Relaxed structures: Cmcm NiB(010) on Pm-3m Ca3SnO(110)

12 cells of NiB(010) on 3 of Ca3SnO(110), with [100] along [1-11]; the film is strained by −0.5% and −4.5% in the plane and +2.7% along its normal. The learned potential PET-MAD placed the film on the substrate, for up to three pairs of terminations. DFT then relaxed up to 6 Å on each side of the interface, with the rest of the substrate held and the rest of the film rigid, and the same atoms of each slab alone.

The interface (72 B, 63 Ca, 72 Ni, 21 O and 21 Sn atoms), relaxed in r2SCAN+rVV10:
249
Lattice="4.8088 6.8006 0 -9.6175 6.8006 0 0 0 48" pbc="T T F"
Ca -7.22 5.445 6.663
Ca -2.411 5.445 6.663
Ca 2.397 5.445 6.663
Ca -0.003 3.309 7.972
O -2.411 3.603 8.017
O 2.398 3.603 8.017
Ca -4.812 10.11 7.972
Ca -0.003 10.11 7.972
O -2.411 10.403 8.017
Sn -4.813 6.731 8.068
Sn -0.004 6.731 8.068
Sn -4.813 13.532 8.068
Ca -7.214 8.42 9.505
Ca -2.405 8.42 9.505
Ca 2.404 8.42 9.505
Ca -2.405 5.021 9.847
Ca 2.404 5.021 9.847
Ca -2.405 11.822 9.847
Ca -0.001 0.031 11.41
Sn -0.003 3.364 11.427
O -7.216 6.799 11.44
Ca -4.81 6.832 11.41
O -2.407 6.799 11.44
Ca -0.001 6.832 11.41
O 2.401 6.799 11.44
Sn -4.811 10.164 11.427
Sn -0.003 10.164 11.427
Ca -2.404 1.7 13.098
Ca -7.213 5.1 13.098
Ca -2.404 5.101 13.098
Ca 2.404 5.1 13.098
Ca -7.213 8.501 13.098
Ca -2.404 8.501 13.098
Sn 0 0 14.798
Ca -4.809 3.4 14.798
O -2.404 3.4 14.798
Ca 0 3.4 14.798
O 2.404 3.4 14.798
Sn -4.809 6.801 14.798
Sn 0 6.801 14.798
Ca -4.809 10.201 14.798
O -2.404 10.201 14.798
Ca -2.404 1.7 16.499
Ca -7.213 5.1 16.499
Ca -2.404 5.101 16.499
Ca 2.404 5.1 16.499
Ca -7.213 8.501 16.499
Ca -2.404 8.501 16.499
Ca 0 0 18.199
Sn -4.809 3.4 18.199
Sn 0 3.4 18.199
O -7.213 6.801 18.199
Ca -4.809 6.801 18.199
O -2.404 6.801 18.199
Ca 0 6.801 18.199
O 2.404 6.801 18.199
Sn -4.809 10.201 18.199
Ca -2.404 1.7 19.899
Ca -7.213 5.101 19.899
Ca -2.404 5.101 19.899
Ca 2.404 5.1 19.899
Ca -7.213 8.501 19.899
Ca -2.404 8.501 19.899
Sn 0 0 21.599
Ca -4.809 3.4 21.599
O -2.404 3.4 21.599
Ca 0 3.4 21.599
O 2.404 3.4 21.599
Sn -4.809 6.801 21.599
Sn 0 6.801 21.599
Ca -4.809 10.201 21.599
O -2.404 10.201 21.599
Ca -2.404 1.7 23.299
Ca -7.213 5.1 23.299
Ca -2.404 5.101 23.299
Ca 2.404 5.1 23.299
Ca -7.213 8.501 23.299
Ca -2.404 8.501 23.299
Sn 0.006 3.381 24.945
O -7.204 6.79 24.934
O -2.41 6.787 24.936
O 2.403 6.783 24.916
Sn -4.807 10.172 24.944
Ca -0.004 0.037 24.958
Ca -4.803 6.823 24.978
Ca 0.001 6.838 24.968
Sn -0.006 10.187 24.96
Ca -2.39 4.975 26.59
Ca 2.415 4.977 26.582
Ca -2.424 11.775 26.584
Ca -2.419 1.711 26.907
Ca -7.177 8.491 26.87
Ca -2.423 8.498 26.919
Sn -4.838 13.519 28.142
Sn 0.007 6.703 28.195
O -2.402 3.508 28.315
O 2.416 3.508 28.337
Sn -4.789 6.693 28.289
O -2.436 10.351 28.351
Ca 0.116 3.08 28.926
Ca -0.07 10.019 28.907
Ca -4.807 9.938 28.983
Ca -2.317 5.301 29.68
Ca 2.426 5.428 29.673
Ca -7.348 5.527 29.651
Ni -8.417 7.68 31.832
Ni -4.322 8.187 31.812
Ni -6.741 9.924 31.849
Ni -5.126 12.135 31.827
Ni -1.137 2.558 31.882
Ni 0.397 4.836 31.861
Ni -5.882 5.884 31.92
Ni -0.302 8.752 31.88
Ni -2.756 10.486 31.903
Ni -3.603 4.247 31.967
Ni -1.958 6.542 32.039
Ni 1.993 7.119 31.956
B 0.86 2.863 32.311
B -6.364 7.912 32.318
B -4.758 10.169 32.31
B -3.14 2.291 32.383
B -1.579 4.52 32.394
B 2.448 5.101 32.375
B -7.94 5.688 32.373
B -3.937 6.239 32.433
B 0.037 6.796 32.437
B 4.029 7.347 32.355
B -2.332 8.525 32.379
B -0.773 10.709 32.376
B -1.937 1.425 33.419
B -0.346 3.678 33.408
B -6.767 4.818 33.427
B 1.253 5.924 33.428
B -9.166 6.516 33.366
B -5.16 7.109 33.395
B -7.565 8.776 33.35
B -3.58 9.335 33.389
B 0.426 9.887 33.447
B -5.954 11.046 33.383
B -2.76 5.369 33.478
B -1.135 7.694 33.463
Ni 0.064 1.696 34.017
Ni 1.657 3.949 34.021
Ni 3.271 6.223 34.03
Ni -7.166 6.815 34.025
Ni -5.574 9.069 34.014
Ni -3.971 11.334 34.024
Ni -2.353 3.39 34.056
Ni -4.771 5.095 34.063
Ni -0.744 5.652 34.062
Ni -3.167 7.392 34.064
Ni 0.866 7.934 34.066
Ni -1.577 9.643 34.06
Ni -1.937 1.409 35.549
Ni -0.343 3.672 35.544
Ni 1.263 5.938 35.549
Ni -9.164 6.518 35.539
Ni -5.168 7.093 35.543
Ni -7.566 8.784 35.54
Ni -3.579 9.36 35.547
Ni -5.963 11.046 35.541
Ni -4.365 3.113 35.555
Ni -6.777 4.826 35.551
Ni -2.759 5.384 35.559
Ni -1.148 7.653 35.556
B 0.055 1.698 36.146
B 1.653 3.961 36.148
B 3.259 6.23 36.15
B -7.165 6.805 36.148
B -5.567 9.067 36.147
B -3.964 11.336 36.146
B -2.354 3.396 36.155
B -4.766 5.101 36.153
B -0.751 5.663 36.155
B -3.159 7.373 36.155
B 0.857 7.931 36.156
B -1.562 9.635 36.156
B -1.154 2.55 37.17
B -3.558 4.25 37.17
B 0.449 4.817 37.17
B -5.963 5.95 37.17
B -1.956 6.517 37.17
B 2.052 7.083 37.17
B -8.367 7.65 37.17
B -4.36 8.217 37.17
B -0.353 8.784 37.17
B -6.764 9.917 37.17
B -2.757 10.484 37.17
B -5.161 12.184 37.17
Ni -0.754 0.566 37.756
Ni -3.158 2.266 37.756
Ni 0.849 2.833 37.756
Ni -5.562 3.966 37.756
Ni -1.555 4.533 37.756
Ni 2.452 5.1 37.756
Ni -7.967 5.667 37.756
Ni -3.959 6.233 37.756
Ni 0.048 6.8 37.756
Ni -6.364 7.933 37.756
Ni -2.357 8.5 37.756
Ni -4.761 10.2 37.756
Ni -1.153 2.55 39.27
Ni -3.558 4.25 39.27
Ni 0.449 4.817 39.27
Ni -5.962 5.951 39.27
Ni -1.955 6.517 39.27
Ni 2.052 7.084 39.27
Ni -8.367 7.651 39.27
Ni -4.359 8.217 39.27
Ni -0.352 8.784 39.27
Ni -6.764 9.918 39.27
Ni -2.756 10.484 39.27
Ni -5.161 12.184 39.27
B -0.754 0.568 39.896
B -3.158 2.268 39.896
B 0.849 2.834 39.896
B -5.562 3.968 39.896
B -1.555 4.535 39.896
B 2.452 5.101 39.896
B -7.967 5.668 39.896
B -3.959 6.235 39.896
B 0.048 6.801 39.896
B -6.364 7.935 39.896
B -2.357 8.502 39.896
B -4.761 10.202 39.896
B -1.955 1.418 40.942
B -4.36 3.118 40.942
B -0.353 3.685 40.942
B -6.764 4.818 40.942
B -2.757 5.385 40.942
B 1.25 5.952 40.942
B -9.169 6.518 40.942
B -5.161 7.085 40.942
B -1.154 7.652 40.942
B -7.566 8.785 40.942
B -3.558 9.352 40.942
B -5.963 11.052 40.942
Ni 0.049 1.702 41.395
Ni -2.356 3.402 41.395
Ni 1.651 3.969 41.395
Ni -4.76 5.102 41.395
Ni -0.753 5.669 41.395
Ni 3.254 6.236 41.395
Ni -7.165 6.802 41.395
Ni -3.157 7.369 41.395
Ni 0.85 7.936 41.395
Ni -5.562 9.069 41.395
Ni -1.554 9.636 41.395
Ni -3.959 11.336 41.395

The strained slab of Cmcm NiB(010) alone (72 B and 72 Ni atoms), relaxed in r2SCAN+rVV10:
144
Lattice="4.8088 6.8006 0 -9.6175 6.8006 0 0 0 23.04" pbc="T T F"
Ni -1.152 2.557 6.776
Ni -3.557 4.258 6.776
Ni 0.451 4.824 6.776
Ni -5.961 5.958 6.776
Ni -1.954 6.524 6.776
Ni 2.054 7.091 6.776
Ni -8.365 7.658 6.776
Ni -4.358 8.225 6.776
Ni -0.351 8.791 6.776
Ni -6.763 9.925 6.776
Ni -2.755 10.491 6.776
Ni -5.16 12.192 6.776
B -0.751 0.574 7.224
B -3.156 2.274 7.224
B 0.852 2.841 7.224
B -5.56 3.974 7.224
B -1.553 4.541 7.224
B 2.454 5.108 7.224
B -7.964 5.674 7.224
B -3.957 6.241 7.224
B 0.05 6.808 7.224
B -6.362 7.941 7.224
B -2.354 8.508 7.224
B -4.759 10.208 7.224
B -1.953 1.424 8.271
B -4.358 3.124 8.271
B -0.35 3.69 8.271
B -6.762 4.824 8.271
B -2.755 5.391 8.271
B 1.252 5.957 8.271
B -9.167 6.524 8.271
B -5.159 7.091 8.271
B -1.152 7.658 8.271
B -7.564 8.791 8.271
B -3.556 9.358 8.271
B -5.961 11.058 8.271
Ni 0.051 1.707 8.912
Ni -2.354 3.407 8.912
Ni 1.653 3.974 8.912
Ni -4.758 5.107 8.912
Ni -0.751 5.674 8.912
Ni 3.256 6.241 8.912
Ni -7.163 6.808 8.912
Ni -3.155 7.374 8.912
Ni 0.852 7.941 8.912
Ni -5.56 9.074 8.912
Ni -1.552 9.641 8.912
Ni -3.957 11.341 8.912
Ni -1.953 1.424 10.416
Ni -4.357 3.124 10.416
Ni -0.35 3.69 10.416
Ni -6.762 4.824 10.416
Ni -2.755 5.391 10.416
Ni 1.253 5.957 10.416
Ni -9.166 6.524 10.416
Ni -5.159 7.091 10.416
Ni -1.152 7.657 10.416
Ni -7.563 8.791 10.416
Ni -3.556 9.358 10.416
Ni -5.96 11.058 10.416
B 0.05 1.707 11.008
B -2.354 3.407 11.008
B 1.653 3.974 11.008
B -4.758 5.107 11.008
B -0.751 5.674 11.008
B 3.256 6.24 11.008
B -7.163 6.807 11.008
B -3.155 7.374 11.008
B 0.852 7.941 11.008
B -5.56 9.074 11.008
B -1.552 9.641 11.008
B -3.957 11.341 11.008
B -1.152 2.557 12.026
B -3.556 4.257 12.026
B 0.451 4.824 12.026
B -5.961 5.957 12.026
B -1.953 6.524 12.026
B 2.054 7.091 12.026
B -8.365 7.657 12.026
B -4.358 8.224 12.026
B -0.35 8.791 12.026
B -6.762 9.924 12.026
B -2.755 10.491 12.026
B -5.159 12.191 12.026
Ni -0.751 0.573 12.612
Ni -3.156 2.273 12.612
Ni 0.851 2.84 12.612
Ni -5.56 3.974 12.612
Ni -1.553 4.54 12.612
Ni 2.454 5.107 12.612
Ni -7.965 5.674 12.612
Ni -3.957 6.24 12.612
Ni 0.05 6.807 12.612
Ni -6.362 7.941 12.612
Ni -2.354 8.507 12.612
Ni -4.759 10.207 12.612
Ni -1.151 2.557 14.126
Ni -3.556 4.258 14.126
Ni 0.452 4.824 14.126
Ni -5.96 5.958 14.126
Ni -1.953 6.524 14.126
Ni 2.055 7.091 14.126
Ni -8.364 7.658 14.126
Ni -4.357 8.225 14.126
Ni -0.35 8.791 14.126
Ni -6.761 9.925 14.126
Ni -2.754 10.492 14.126
Ni -5.159 12.192 14.126
B -0.751 0.575 14.752
B -3.156 2.275 14.752
B 0.851 2.842 14.752
B -5.56 3.975 14.752
B -1.553 4.542 14.752
B 2.454 5.108 14.752
B -7.965 5.675 14.752
B -3.957 6.242 14.752
B 0.05 6.809 14.752
B -6.362 7.942 14.752
B -2.354 8.509 14.752
B -4.759 10.209 14.752
B -1.953 1.425 15.798
B -4.358 3.125 15.798
B -0.35 3.692 15.798
B -6.762 4.825 15.798
B -2.755 5.392 15.798
B 1.252 5.959 15.798
B -9.166 6.526 15.798
B -5.159 7.092 15.798
B -1.152 7.659 15.798
B -7.563 8.793 15.798
B -3.556 9.359 15.798
B -5.961 11.059 15.798
Ni 0.051 1.709 16.252
Ni -2.354 3.409 16.252
Ni 1.654 3.976 16.252
Ni -4.758 5.109 16.252
Ni -0.751 5.676 16.252
Ni 3.256 6.243 16.252
Ni -7.162 6.81 16.252
Ni -3.155 7.376 16.252
Ni 0.852 7.943 16.252
Ni -5.56 9.076 16.252
Ni -1.552 9.643 16.252
Ni -3.957 11.343 16.252
